Relaxed structures from a DFT study of these cases:
- RuO4 adsorbed on a full inhibitor layer of trichloro(propyl)silane (bound by Si(nPr)Cl3 → SiC3H7Cl2* + Cl*; 1.7 per nm²) on bare TiN(100)
- the reaction RuO4 → RuO3* + O* at a full inhibitor layer of trichloro(propyl)silane (bound by Si(nPr)Cl3 → SiC3H7Cl2* + Cl*; 1.7 per nm²) on bare TiN(100)

They can include metastable forms and reference structures, such as a clean host or a free molecule. Learned potentials proposed many of the starting structures, and made any amorphous part.

A slab (C9Cl9H21N80O4RuSi3Ti80, net moment 1 μB), relaxed in r2SCAN+rVV10 with the first 80 atoms held:
207
Lattice="13.3585 0 0 0 13.3585 0 0 0 25" pbc="T T F"
N 0 0 6
N 6.679 0 6
Ti 4.676 0.668 6
Ti 11.355 0.668 6
N 2.672 1.336 6
N 9.351 1.336 6
Ti 0.668 2.004 6
Ti 7.347 2.004 6
N 5.343 2.672 6
N 12.023 2.672 6
Ti 3.34 3.34 6
Ti 10.019 3.34 6
N 1.336 4.008 6
N 8.015 4.008 6
Ti 6.011 4.676 6
Ti 12.691 4.676 6
N 4.008 5.343 6
N 10.687 5.343 6
Ti 2.004 6.011 6
Ti 8.683 6.011 6
N 0 6.679 6
N 6.679 6.679 6
Ti 4.676 7.347 6
Ti 11.355 7.347 6
N 2.672 8.015 6
N 9.351 8.015 6
Ti 0.668 8.683 6
Ti 7.347 8.683 6
N 5.343 9.351 6
N 12.023 9.351 6
Ti 3.34 10.019 6
Ti 10.019 10.019 6
N 1.336 10.687 6
N 8.015 10.687 6
Ti 6.011 11.355 6
Ti 12.691 11.355 6
N 4.008 12.023 6
N 10.687 12.023 6
Ti 2.004 12.691 6
Ti 8.683 12.691 6
Ti 0 0 8.112
Ti 6.679 0 8.112
N 4.676 0.668 8.112
N 11.355 0.668 8.112
Ti 2.672 1.336 8.112
Ti 9.351 1.336 8.112
N 0.668 2.004 8.112
N 7.347 2.004 8.112
Ti 5.343 2.672 8.112
Ti 12.023 2.672 8.112
N 3.34 3.34 8.112
N 10.019 3.34 8.112
Ti 1.336 4.008 8.112
Ti 8.015 4.008 8.112
N 6.011 4.676 8.112
N 12.691 4.676 8.112
Ti 4.008 5.343 8.112
Ti 10.687 5.343 8.112
N 2.004 6.011 8.112
N 8.683 6.011 8.112
Ti 0 6.679 8.112
Ti 6.679 6.679 8.112
N 4.676 7.347 8.112
N 11.355 7.347 8.112
Ti 2.672 8.015 8.112
Ti 9.351 8.015 8.112
N 0.668 8.683 8.112
N 7.347 8.683 8.112
Ti 5.343 9.351 8.112
Ti 12.023 9.351 8.112
N 3.34 10.019 8.112
N 10.019 10.019 8.112
Ti 1.336 10.687 8.112
Ti 8.015 10.687 8.112
N 6.011 11.355 8.112
N 12.691 11.355 8.112
Ti 4.008 12.023 8.112
Ti 10.687 12.023 8.112
N 2.004 12.691 8.112
N 8.683 12.691 8.112
N 6.681 0.003 10.242
Ti 4.659 0.694 10.212
Ti 11.36 0.694 10.235
Ti 0.675 2.048 10.248
Ti 7.364 2.026 10.235
N 5.347 2.67 10.232
N 12.035 2.678 10.236
Ti 10.059 3.336 10.242
Ti 3.335 3.351 10.228
Ti 5.965 4.667 10.237
N 3.997 5.34 10.24
Ti 1.996 5.997 10.231
Ti 8.683 5.983 10.243
N 0.001 6.676 10.235
Ti 4.651 7.319 10.249
Ti 11.391 7.341 10.237
N 2.666 8.014 10.224
Ti 0.656 8.667 10.234
Ti 7.328 8.699 10.241
Ti 3.341 10.004 10.221
Ti 10.031 10.024 10.222
N 8.02 10.685 10.249
Ti 6.016 11.339 10.23
Ti 12.68 11.33 10.229
N 4.011 12.025 10.235
N 10.697 12.032 10.228
Ti 2.006 12.698 10.22
Ti 8.709 12.676 10.221
N 0.004 0.005 10.26
N 2.666 1.335 10.26
N 9.356 1.336 10.25
N 1.333 4.014 10.294
N 8.018 4.006 10.259
Ti 12.704 4.672 10.293
N 10.694 5.346 10.271
N 6.672 6.674 10.253
N 9.349 8.009 10.253
N 5.336 9.339 10.253
N 12.022 9.348 10.266
N 1.334 10.681 10.262
N 3.379 3.269 12.206
N 1.996 6.07 12.209
Ti 9.321 8.023 12.243
Ti 4.007 12.023 12.227
Ti 6.674 13.353 12.23
N 4.691 0.659 12.327
N 11.374 0.661 12.326
Ti 9.336 1.329 12.315
N 0.692 2.005 12.314
N 7.348 1.991 12.335
Ti 5.364 2.676 12.332
N 10.012 3.329 12.32
Ti 8.028 4 12.325
N 6.006 4.686 12.272
Ti 6.631 6.659 12.257
N 4.657 7.325 12.336
N 11.341 7.358 12.291
Ti 2.716 8.024 12.31
N 0.663 8.697 12.322
Ti 5.37 9.383 12.333
N 3.351 10.029 12.273
N 10.003 10.017 12.286
Ti 1.332 10.693 12.323
Ti 8.01 10.693 12.32
Ti 10.711 12.014 12.326
N 2.01 12.681 12.32
N 8.67 12.691 12.269
Ti 0.015 13.345 12.251
N 12.683 4.685 12.369
Ti 10.644 5.367 12.384
N 8.664 6.018 12.35
N 7.339 8.677 12.379
N 6.011 11.372 12.351
N 12.702 11.366 12.355
Ti 2.689 1.303 12.477
Ti 11.997 9.358 12.473
Ti 12.045 2.619 12.715
Ti 1.423 4.05 12.685
Ti 0.04 6.748 12.703
Ti 3.846 5.254 12.839
O 2.712 4.662 14.065
O 12.061 2.679 14.434
O 0.147 6.495 14.397
Ru 13 4.503 14.564
Cl 2.61 1.354 14.757
Cl 10.723 5.422 14.778
Cl 11.764 9.323 14.763
Cl 9.201 0.889 14.885
Si 5.689 3.515 14.876
Cl 7.844 3.884 14.896
Si 2.949 8.639 14.883
Cl 5.023 9.488 14.884
Cl 1.791 10.511 14.935
Cl 8.246 10.957 14.931
Si 10.06 12.215 14.853
H 12.569 0.133 14.975
H 6.111 0.662 15.024
Cl 5.236 5.679 15.061
O 0.65 4.059 15.842
H 0.009 12.27 15.99
C 12.887 13.249 16.001
H 4.784 0.183 16.077
C 5.846 0.434 16.066
H 0.264 0.646 16.274
H 1.859 6.216 16.314
H 0.177 8.103 16.392
H 6.419 12.912 16.36
C 5.384 2.904 16.625
C 10.662 12.166 16.631
H 4.302 2.749 16.706
C 2.976 8.036 16.665
H 3.978 7.606 16.768
H 11.096 11.175 16.793
H 11.21 0.887 16.895
C 11.688 13.264 16.94
C 6.151 1.62 16.974
H 7.226 1.826 16.955
C 1.919 7.003 17.07
H 5.648 3.707 17.319
C 0.546 7.615 17.294
H 2.95 8.914 17.323
H 9.788 12.249 17.286
H 13.176 6.848 17.563
H 5.912 1.346 18.006
H 2.258 6.515 17.99
H 12.038 13.135 17.969
H 0.573 8.356 18.098

A slab (C6Cl6H14N80O4RuSi2Ti80), relaxed in r2SCAN+rVV10 with the first 80 atoms held:
193
Lattice="13.3585 0 0 0 13.3585 0 0 0 25" pbc="T T F"
N 0 0 6
N 6.679 0 6
Ti 4.676 0.668 6
Ti 11.355 0.668 6
N 2.672 1.336 6
N 9.351 1.336 6
Ti 0.668 2.004 6
Ti 7.347 2.004 6
N 5.343 2.672 6
N 12.023 2.672 6
Ti 3.34 3.34 6
Ti 10.019 3.34 6
N 1.336 4.008 6
N 8.015 4.008 6
Ti 6.011 4.676 6
Ti 12.691 4.676 6
N 4.008 5.343 6
N 10.687 5.343 6
Ti 2.004 6.011 6
Ti 8.683 6.011 6
N 0 6.679 6
N 6.679 6.679 6
Ti 4.676 7.347 6
Ti 11.355 7.347 6
N 2.672 8.015 6
N 9.351 8.015 6
Ti 0.668 8.683 6
Ti 7.347 8.683 6
N 5.343 9.351 6
N 12.023 9.351 6
Ti 3.34 10.019 6
Ti 10.019 10.019 6
N 1.336 10.687 6
N 8.015 10.687 6
Ti 6.011 11.355 6
Ti 12.691 11.355 6
N 4.008 12.023 6
N 10.687 12.023 6
Ti 2.004 12.691 6
Ti 8.683 12.691 6
Ti 0 0 8.112
Ti 6.679 0 8.112
N 4.676 0.668 8.112
N 11.355 0.668 8.112
Ti 2.672 1.336 8.112
Ti 9.351 1.336 8.112
N 0.668 2.004 8.112
N 7.347 2.004 8.112
Ti 5.343 2.672 8.112
Ti 12.023 2.672 8.112
N 3.34 3.34 8.112
N 10.019 3.34 8.112
Ti 1.336 4.008 8.112
Ti 8.015 4.008 8.112
N 6.011 4.676 8.112
N 12.691 4.676 8.112
Ti 4.008 5.343 8.112
Ti 10.687 5.343 8.112
N 2.004 6.011 8.112
N 8.683 6.011 8.112
Ti 0 6.679 8.112
Ti 6.679 6.679 8.112
N 4.676 7.347 8.112
N 11.355 7.347 8.112
Ti 2.672 8.015 8.112
Ti 9.351 8.015 8.112
N 0.668 8.683 8.112
N 7.347 8.683 8.112
Ti 5.343 9.351 8.112
Ti 12.023 9.351 8.112
N 3.34 10.019 8.112
N 10.019 10.019 8.112
Ti 1.336 10.687 8.112
Ti 8.015 10.687 8.112
N 6.011 11.355 8.112
N 12.691 11.355 8.112
Ti 4.008 12.023 8.112
Ti 10.687 12.023 8.112
N 2.004 12.691 8.112
N 8.683 12.691 8.112
Ti 4.64 0.668 10.221
Ti 11.336 0.656 10.229
N 9.345 1.33 10.246
Ti 0.698 1.994 10.217
Ti 7.35 2.026 10.236
N 5.343 2.662 10.227
N 12.025 2.664 10.237
Ti 3.349 3.322 10.221
Ti 9.999 3.326 10.23
N 1.34 4.016 10.247
N 8.009 4.008 10.248
Ti 5.999 4.658 10.223
Ti 12.683 4.67 10.221
N 10.688 5.346 10.237
Ti 2.029 6.035 10.229
Ti 8.687 5.988 10.226
N 0.006 6.686 10.249
N 6.675 6.682 10.247
Ti 4.652 7.393 10.227
Ti 11.366 7.379 10.211
N 2.669 8.018 10.232
N 9.343 8.019 10.247
Ti 0.7 8.713 10.241
Ti 7.327 8.712 10.223
N 5.34 9.351 10.233
Ti 10.04 10.036 10.222
N 1.338 10.689 10.237
Ti 5.962 11.327 10.225
Ti 12.693 11.325 10.228
N 4.006 12.021 10.233
N 10.698 12.021 10.229
Ti 2.036 12.656 10.241
Ti 8.703 12.68 10.223
N 2.668 1.327 10.272
N 4.011 5.347 10.26
N 12.032 9.349 10.273
Ti 3.342 10.013 10.34
N 8.012 10.692 10.259
N 0.006 13.35 10.258
N 6.675 13.355 10.253
Ti 6.699 0.009 12.231
Ti 12.014 2.679 12.227
Ti 1.329 3.996 12.239
Ti 10.679 5.337 12.229
Ti 6.699 6.673 12.23
Ti 13.341 6.666 12.237
Ti 9.363 8.011 12.234
Ti 13.353 0.03 12.251
N 4.685 0.673 12.347
N 11.366 0.677 12.338
Ti 9.349 1.342 12.32
N 0.64 2.012 12.325
N 7.346 1.994 12.341
Ti 5.347 2.654 12.33
N 3.334 3.352 12.293
Ti 8.015 4.011 12.327
N 6.019 4.692 12.277
Ti 4.02 5.333 12.315
N 4.699 7.313 12.3
N 11.348 7.319 12.314
N 0.64 8.657 12.305
N 7.369 8.673 12.35
N 3.33 10.025 12.314
N 10.01 10.011 12.303
Ti 8.021 10.693 12.313
N 6.046 11.374 12.302
Ti 10.699 12.02 12.33
N 1.983 12.723 12.312
N 8.668 12.699 12.28
N 10.024 3.343 12.372
N 12.688 4.672 12.377
N 1.995 5.995 12.356
N 8.69 6.022 12.361
N 12.685 11.361 12.353
Ti 2.649 1.364 12.479
Ti 11.994 9.32 12.489
Ti 2.655 7.958 12.701
Ti 5.391 9.323 12.698
Ti 1.264 10.713 12.683
Ti 4.042 12.087 12.691
Ru 3.437 9.947 14.29
O 2.729 8.039 14.428
O 5.352 9.305 14.438
O 1.509 10.641 14.386
O 4.068 11.888 14.408
Cl 2.544 1.567 14.779
Si 5.518 3.331 14.84
Cl 11.856 9.15 14.784
Si 10.028 12.226 14.845
H 12.56 0.144 14.88
Cl 9.312 0.976 14.908
Cl 7.603 4.124 14.926
Cl 4.356 5.177 14.945
Cl 8.17 11.081 14.947
H 5.207 0.572 15.599
H 13.289 12.048 15.595
C 12.94 13.059 15.816
H 0.442 0.296 16.117
H 6.82 0.98 16.174
C 5.755 1.05 16.42
C 5.347 2.527 16.519
C 10.696 12.091 16.59
H 11.041 11.057 16.691
H 4.295 2.607 16.809
C 11.845 13.066 16.879
H 11.446 0.72 16.99
H 5.938 3.059 17.271
H 9.872 12.228 17.298
H 5.768 12.591 17.598
C 5.474 0.278 17.702
H 12.289 12.805 17.844
H 4.408 0.305 17.938
H 6.017 0.705 18.549

A slab (C6Cl6H14N80O4RuSi2Ti80), relaxed in r2SCAN+rVV10 with the first 80 atoms held:
193
Lattice="13.3585 0 0 0 13.3585 0 0 0 25" pbc="T T F"
N 0 0 6
N 6.679 0 6
Ti 4.676 0.668 6
Ti 11.355 0.668 6
N 2.672 1.336 6
N 9.351 1.336 6
Ti 0.668 2.004 6
Ti 7.347 2.004 6
N 5.343 2.672 6
N 12.023 2.672 6
Ti 3.34 3.34 6
Ti 10.019 3.34 6
N 1.336 4.008 6
N 8.015 4.008 6
Ti 6.011 4.676 6
Ti 12.691 4.676 6
N 4.008 5.343 6
N 10.687 5.343 6
Ti 2.004 6.011 6
Ti 8.683 6.011 6
N 0 6.679 6
N 6.679 6.679 6
Ti 4.676 7.347 6
Ti 11.355 7.347 6
N 2.672 8.015 6
N 9.351 8.015 6
Ti 0.668 8.683 6
Ti 7.347 8.683 6
N 5.343 9.351 6
N 12.023 9.351 6
Ti 3.34 10.019 6
Ti 10.019 10.019 6
N 1.336 10.687 6
N 8.015 10.687 6
Ti 6.011 11.355 6
Ti 12.691 11.355 6
N 4.008 12.023 6
N 10.687 12.023 6
Ti 2.004 12.691 6
Ti 8.683 12.691 6
Ti 0 0 8.112
Ti 6.679 0 8.112
N 4.676 0.668 8.112
N 11.355 0.668 8.112
Ti 2.672 1.336 8.112
Ti 9.351 1.336 8.112
N 0.668 2.004 8.112
N 7.347 2.004 8.112
Ti 5.343 2.672 8.112
Ti 12.023 2.672 8.112
N 3.34 3.34 8.112
N 10.019 3.34 8.112
Ti 1.336 4.008 8.112
Ti 8.015 4.008 8.112
N 6.011 4.676 8.112
N 12.691 4.676 8.112
Ti 4.008 5.343 8.112
Ti 10.687 5.343 8.112
N 2.004 6.011 8.112
N 8.683 6.011 8.112
Ti 0 6.679 8.112
Ti 6.679 6.679 8.112
N 4.676 7.347 8.112
N 11.355 7.347 8.112
Ti 2.672 8.015 8.112
Ti 9.351 8.015 8.112
N 0.668 8.683 8.112
N 7.347 8.683 8.112
Ti 5.343 9.351 8.112
Ti 12.023 9.351 8.112
N 3.34 10.019 8.112
N 10.019 10.019 8.112
Ti 1.336 10.687 8.112
Ti 8.015 10.687 8.112
N 6.011 11.355 8.112
N 12.691 11.355 8.112
Ti 4.008 12.023 8.112
Ti 10.687 12.023 8.112
N 2.004 12.691 8.112
N 8.683 12.691 8.112
N 6.68 0.005 10.241
Ti 4.657 0.692 10.211
Ti 11.352 0.691 10.237
Ti 7.354 2.02 10.236
Ti 0.667 2.051 10.237
N 5.338 2.673 10.233
N 12.026 2.674 10.23
Ti 3.326 3.328 10.246
Ti 10.055 3.354 10.239
N 1.333 4.008 10.235
Ti 6.001 4.653 10.217
N 10.69 5.344 10.231
Ti 1.966 5.977 10.231
Ti 8.711 5.981 10.227
N 0.001 6.673 10.234
N 6.691 6.676 10.243
Ti 4.675 7.336 10.227
Ti 11.384 7.323 10.241
N 2.664 8.005 10.247
Ti 0.634 8.658 10.217
Ti 7.346 8.704 10.227
N 5.342 9.349 10.235
Ti 3.343 10.02 10.221
Ti 10.042 10.027 10.226
N 1.33 10.683 10.247
N 8.023 10.688 10.247
Ti 12.665 11.335 10.216
Ti 6.016 11.352 10.224
N 4.007 12.027 10.235
N 10.692 12.033 10.229
Ti 2.009 12.717 10.214
Ti 8.708 12.671 10.217
N 0 0.005 10.258
N 2.663 1.339 10.271
N 9.351 1.342 10.256
N 8.021 4.004 10.257
Ti 12.68 4.675 10.346
N 3.999 5.339 10.258
N 9.358 8.012 10.253
N 12.02 9.343 10.272
Ti 6.676 6.697 12.23
Ti 2.697 8.026 12.23
Ti 9.342 8.037 12.239
Ti 5.347 9.353 12.234
Ti 1.335 10.685 12.229
Ti 4.005 12.018 12.231
Ti 0.012 13.344 12.249
Ti 6.676 13.353 12.228
N 4.694 0.652 12.312
N 11.361 0.66 12.33
Ti 9.317 1.333 12.318
N 0.681 1.962 12.31
N 7.341 1.991 12.342
Ti 5.352 2.643 12.338
N 3.343 3.33 12.332
N 9.982 3.321 12.319
Ti 7.993 4.008 12.324
N 6.019 4.695 12.269
N 12.692 4.68 12.313
Ti 4.036 5.37 12.317
N 2.044 6.033 12.315
N 8.672 6.029 12.345
N 11.332 7.373 12.304
N 0.684 8.692 12.337
N 10.009 10.016 12.31
Ti 7.998 10.69 12.315
N 12.701 11.364 12.328
Ti 10.697 12.012 12.325
N 1.998 12.666 12.321
N 8.663 12.691 12.269
N 4.68 7.362 12.363
N 7.344 8.682 12.379
N 3.339 10.021 12.377
N 6.003 11.36 12.364
Ti 2.683 1.296 12.486
Ti 12.007 9.371 12.495
Ti 12.004 2.617 12.703
Ti 1.402 3.979 12.692
Ti 10.627 5.366 12.706
Ti 0.03 6.743 12.688
Ru 12.674 4.63 14.291
O 12.031 2.702 14.435
O 1.246 4.018 14.413
O 10.744 5.304 14.428
O 13.357 6.548 14.4
H 12.629 0.008 14.766
Cl 2.798 1.095 14.783
Cl 11.948 9.411 14.788
Si 10.023 12.268 14.837
Cl 9.165 0.943 14.886
Si 5.542 3.383 14.852
Cl 7.612 4.144 14.926
Cl 4.389 5.253 14.917
Cl 8.207 11.017 14.958
H 13.343 12.04 15.714
C 12.985 13.072 15.767
H 0.461 0.372 16.001
H 5.641 0.701 15.968
C 5.299 2.741 16.591
C 10.704 12.223 16.583
H 11.468 0.889 16.721
H 7.028 1.454 16.735
H 4.215 2.68 16.735
C 5.94 1.364 16.79
H 11.05 11.201 16.764
C 11.852 13.226 16.777
H 5.685 3.465 17.317
H 9.888 12.423 17.285
H 12.257 13.098 17.785
C 5.539 0.727 18.115
H 4.456 0.59 18.163
H 6.01 13.11 18.245
H 5.833 1.359 18.955

A slab (C6Cl6H14N80O4RuSi2Ti80), relaxed in r2SCAN+rVV10 with the first 80 atoms held:
193
Lattice="13.3585 0 0 0 13.3585 0 0 0 25" pbc="T T F"
N 0 0 6
N 6.679 0 6
Ti 4.676 0.668 6
Ti 11.355 0.668 6
N 2.672 1.336 6
N 9.351 1.336 6
Ti 0.668 2.004 6
Ti 7.347 2.004 6
N 5.343 2.672 6
N 12.023 2.672 6
Ti 3.34 3.34 6
Ti 10.019 3.34 6
N 1.336 4.008 6
N 8.015 4.008 6
Ti 6.011 4.676 6
Ti 12.691 4.676 6
N 4.008 5.343 6
N 10.687 5.343 6
Ti 2.004 6.011 6
Ti 8.683 6.011 6
N 0 6.679 6
N 6.679 6.679 6
Ti 4.676 7.347 6
Ti 11.355 7.347 6
N 2.672 8.015 6
N 9.351 8.015 6
Ti 0.668 8.683 6
Ti 7.347 8.683 6
N 5.343 9.351 6
N 12.023 9.351 6
Ti 3.34 10.019 6
Ti 10.019 10.019 6
N 1.336 10.687 6
N 8.015 10.687 6
Ti 6.011 11.355 6
Ti 12.691 11.355 6
N 4.008 12.023 6
N 10.687 12.023 6
Ti 2.004 12.691 6
Ti 8.683 12.691 6
Ti 0 0 8.112
Ti 6.679 0 8.112
N 4.676 0.668 8.112
N 11.355 0.668 8.112
Ti 2.672 1.336 8.112
Ti 9.351 1.336 8.112
N 0.668 2.004 8.112
N 7.347 2.004 8.112
Ti 5.343 2.672 8.112
Ti 12.023 2.672 8.112
N 3.34 3.34 8.112
N 10.019 3.34 8.112
Ti 1.336 4.008 8.112
Ti 8.015 4.008 8.112
N 6.011 4.676 8.112
N 12.691 4.676 8.112
Ti 4.008 5.343 8.112
Ti 10.687 5.343 8.112
N 2.004 6.011 8.112
N 8.683 6.011 8.112
Ti 0 6.679 8.112
Ti 6.679 6.679 8.112
N 4.676 7.347 8.112
N 11.355 7.347 8.112
Ti 2.672 8.015 8.112
Ti 9.351 8.015 8.112
N 0.668 8.683 8.112
N 7.347 8.683 8.112
Ti 5.343 9.351 8.112
Ti 12.023 9.351 8.112
N 3.34 10.019 8.112
N 10.019 10.019 8.112
Ti 1.336 10.687 8.112
Ti 8.015 10.687 8.112
N 6.011 11.355 8.112
N 12.691 11.355 8.112
Ti 4.008 12.023 8.112
Ti 10.687 12.023 8.112
N 2.004 12.691 8.112
N 8.683 12.691 8.112
Ti 4.641 0.67 10.222
Ti 11.335 0.656 10.23
N 9.344 1.33 10.247
Ti 0.698 1.994 10.218
Ti 7.35 2.026 10.238
N 5.343 2.663 10.233
N 12.025 2.664 10.238
Ti 3.349 3.322 10.222
Ti 9.999 3.325 10.23
N 1.341 4.016 10.247
N 8.009 4.008 10.247
Ti 5.999 4.657 10.223
Ti 12.683 4.669 10.22
N 10.689 5.346 10.236
Ti 2.029 6.036 10.228
Ti 8.687 5.987 10.224
N 0.006 6.685 10.249
N 6.675 6.682 10.246
Ti 4.652 7.393 10.225
Ti 11.366 7.379 10.211
N 2.669 8.018 10.232
N 9.343 8.018 10.246
Ti 0.7 8.712 10.24
Ti 7.326 8.712 10.223
N 5.341 9.352 10.233
Ti 10.04 10.036 10.221
N 1.338 10.69 10.237
Ti 5.963 11.328 10.226
Ti 12.694 11.325 10.228
N 4.006 12.022 10.235
N 10.697 12.021 10.228
Ti 2.036 12.656 10.241
Ti 8.702 12.68 10.224
N 2.668 1.328 10.272
N 4.011 5.347 10.257
N 12.032 9.349 10.272
Ti 3.342 10.012 10.335
N 8.012 10.692 10.258
N 0.006 13.35 10.258
N 6.674 13.355 10.254
Ti 6.698 0.009 12.233
Ti 12.013 2.677 12.228
Ti 1.327 3.995 12.238
Ti 10.68 5.337 12.228
Ti 6.7 6.673 12.228
Ti 13.343 6.666 12.236
Ti 9.363 8.01 12.233
Ti 13.354 0.029 12.251
N 4.685 0.674 12.348
N 11.365 0.677 12.34
Ti 9.347 1.341 12.322
N 0.641 2.012 12.327
N 7.345 1.996 12.344
Ti 5.349 2.659 12.34
N 3.334 3.354 12.295
Ti 8.017 4.012 12.327
N 6.019 4.692 12.275
Ti 4.016 5.335 12.313
N 4.698 7.314 12.294
N 11.348 7.318 12.314
N 0.639 8.656 12.302
N 7.368 8.673 12.349
N 3.332 10.031 12.312
N 10.012 10.01 12.298
Ti 8.022 10.69 12.313
N 6.046 11.373 12.305
Ti 10.701 12.022 12.328
N 1.982 12.722 12.313
N 8.668 12.697 12.28
N 10.024 3.343 12.373
N 12.688 4.672 12.377
N 1.993 5.993 12.352
N 8.691 6.023 12.357
N 12.685 11.361 12.352
Ti 2.65 1.365 12.479
Ti 11.992 9.32 12.489
Ti 2.657 7.964 12.699
Ti 5.388 9.32 12.699
Ti 1.264 10.71 12.68
Ti 4.04 12.092 12.686
Ru 3.415 9.904 14.288
O 2.715 8.005 14.434
O 5.337 9.279 14.437
O 1.498 10.617 14.385
O 4.04 11.849 14.392
Cl 2.568 1.565 14.782
Cl 11.849 9.149 14.784
Si 10.033 12.212 14.841
H 12.575 0.123 14.868
Cl 9.273 0.948 14.91
Si 5.53 3.375 14.867
Cl 7.624 4.171 14.912
Cl 4.344 5.213 14.911
Cl 8.21 11.011 14.937
H 6.141 0.558 15.142
H 13.299 12.041 15.613
C 12.948 13.055 15.816
H 0.447 0.298 16.114
C 5.925 0.391 16.207
H 4.868 0.129 16.265
H 6.511 12.886 16.521
C 10.702 12.092 16.587
C 5.388 2.838 16.66
H 11.054 11.061 16.696
H 4.328 2.614 16.822
H 7.31 1.885 16.919
C 11.844 13.078 16.869
H 11.44 0.732 16.957
C 6.252 1.629 17.03
H 5.632 3.707 17.281
H 9.877 12.229 17.294
H 12.28 12.836 17.842
H 6.103 1.406 18.091

A slab (C6Cl6H14N80O4RuSi2Ti80), relaxed in r2SCAN+rVV10 with the first 80 atoms held:
193
Lattice="13.3585 0 0 0 13.3585 0 0 0 25" pbc="T T F"
N 0 0 6
N 6.679 0 6
Ti 4.676 0.668 6
Ti 11.355 0.668 6
N 2.672 1.336 6
N 9.351 1.336 6
Ti 0.668 2.004 6
Ti 7.347 2.004 6
N 5.343 2.672 6
N 12.023 2.672 6
Ti 3.34 3.34 6
Ti 10.019 3.34 6
N 1.336 4.008 6
N 8.015 4.008 6
Ti 6.011 4.676 6
Ti 12.691 4.676 6
N 4.008 5.343 6
N 10.687 5.343 6
Ti 2.004 6.011 6
Ti 8.683 6.011 6
N 0 6.679 6
N 6.679 6.679 6
Ti 4.676 7.347 6
Ti 11.355 7.347 6
N 2.672 8.015 6
N 9.351 8.015 6
Ti 0.668 8.683 6
Ti 7.347 8.683 6
N 5.343 9.351 6
N 12.023 9.351 6
Ti 3.34 10.019 6
Ti 10.019 10.019 6
N 1.336 10.687 6
N 8.015 10.687 6
Ti 6.011 11.355 6
Ti 12.691 11.355 6
N 4.008 12.023 6
N 10.687 12.023 6
Ti 2.004 12.691 6
Ti 8.683 12.691 6
Ti 0 0 8.112
Ti 6.679 0 8.112
N 4.676 0.668 8.112
N 11.355 0.668 8.112
Ti 2.672 1.336 8.112
Ti 9.351 1.336 8.112
N 0.668 2.004 8.112
N 7.347 2.004 8.112
Ti 5.343 2.672 8.112
Ti 12.023 2.672 8.112
N 3.34 3.34 8.112
N 10.019 3.34 8.112
Ti 1.336 4.008 8.112
Ti 8.015 4.008 8.112
N 6.011 4.676 8.112
N 12.691 4.676 8.112
Ti 4.008 5.343 8.112
Ti 10.687 5.343 8.112
N 2.004 6.011 8.112
N 8.683 6.011 8.112
Ti 0 6.679 8.112
Ti 6.679 6.679 8.112
N 4.676 7.347 8.112
N 11.355 7.347 8.112
Ti 2.672 8.015 8.112
Ti 9.351 8.015 8.112
N 0.668 8.683 8.112
N 7.347 8.683 8.112
Ti 5.343 9.351 8.112
Ti 12.023 9.351 8.112
N 3.34 10.019 8.112
N 10.019 10.019 8.112
Ti 1.336 10.687 8.112
Ti 8.015 10.687 8.112
N 6.011 11.355 8.112
N 12.691 11.355 8.112
Ti 4.008 12.023 8.112
Ti 10.687 12.023 8.112
N 2.004 12.691 8.112
N 8.683 12.691 8.112
Ti 4.642 0.669 10.223
Ti 11.335 0.656 10.23
N 9.345 1.33 10.247
Ti 0.698 1.994 10.218
Ti 7.35 2.026 10.238
N 5.343 2.662 10.233
N 12.025 2.664 10.238
Ti 3.35 3.322 10.222
Ti 9.998 3.325 10.23
N 1.341 4.016 10.247
N 8.008 4.008 10.247
Ti 5.999 4.658 10.223
Ti 12.683 4.67 10.22
N 10.688 5.346 10.236
Ti 2.029 6.035 10.228
Ti 8.687 5.987 10.224
N 0.006 6.686 10.249
N 6.675 6.682 10.246
Ti 4.652 7.393 10.226
Ti 11.366 7.379 10.211
N 2.669 8.019 10.232
N 9.343 8.018 10.246
Ti 0.7 8.713 10.24
Ti 7.326 8.712 10.223
N 5.34 9.352 10.233
Ti 10.04 10.036 10.221
N 1.338 10.69 10.237
Ti 5.962 11.328 10.226
Ti 12.693 11.325 10.228
N 4.006 12.021 10.234
N 10.697 12.022 10.228
Ti 2.036 12.656 10.241
Ti 8.702 12.68 10.224
N 2.668 1.328 10.273
N 4.011 5.348 10.257
N 12.032 9.349 10.272
Ti 3.342 10.012 10.346
N 8.012 10.692 10.258
N 0.006 13.35 10.259
N 6.674 13.355 10.254
Ti 6.698 0.009 12.234
Ti 12.013 2.678 12.228
Ti 1.328 3.996 12.238
Ti 10.68 5.337 12.228
Ti 6.699 6.673 12.229
Ti 13.341 6.666 12.237
Ti 9.363 8.01 12.233
Ti 13.354 0.03 12.251
N 4.686 0.674 12.348
N 11.365 0.677 12.339
Ti 9.347 1.341 12.322
N 0.641 2.012 12.328
N 7.345 1.995 12.345
Ti 5.349 2.659 12.34
N 3.334 3.354 12.294
Ti 8.017 4.012 12.327
N 6.019 4.692 12.276
Ti 4.017 5.335 12.313
N 4.698 7.315 12.296
N 11.348 7.318 12.313
N 0.639 8.657 12.303
N 7.369 8.673 12.35
N 3.333 10.029 12.313
N 10.012 10.01 12.298
Ti 8.022 10.691 12.313
N 6.046 11.373 12.306
Ti 10.701 12.021 12.328
N 1.982 12.722 12.314
N 8.668 12.697 12.281
N 10.024 3.343 12.373
N 12.688 4.672 12.377
N 1.993 5.993 12.353
N 8.691 6.023 12.357
N 12.685 11.362 12.353
Ti 2.65 1.365 12.48
Ti 11.992 9.319 12.488
Ti 2.655 7.96 12.701
Ti 5.391 9.321 12.701
Ti 1.262 10.711 12.683
Ti 4.041 12.09 12.689
Ru 3.415 9.92 14.288
O 2.716 8.017 14.433
O 5.335 9.289 14.438
O 1.495 10.628 14.388
O 4.043 11.861 14.398
Cl 2.568 1.567 14.782
Cl 11.851 9.146 14.783
Si 10.036 12.212 14.841
H 12.542 0.175 14.875
Cl 9.275 0.947 14.913
Si 5.531 3.375 14.868
Cl 7.624 4.171 14.912
Cl 4.344 5.213 14.911
Cl 8.213 11.01 14.937
H 6.144 0.561 15.145
H 13.31 12.101 15.594
C 12.933 13.103 15.812
H 0.418 0.364 16.113
C 5.93 0.394 16.21
H 4.875 0.128 16.27
H 6.52 12.89 16.524
C 10.71 12.084 16.585
C 5.388 2.84 16.661
H 11.079 11.058 16.679
H 4.329 2.613 16.823
H 7.313 1.891 16.922
C 11.838 13.084 16.875
H 11.417 0.728 16.988
C 6.255 1.632 17.033
H 5.631 3.709 17.282
H 9.886 12.2 17.296
H 12.287 12.83 17.84
H 6.106 1.41 18.094
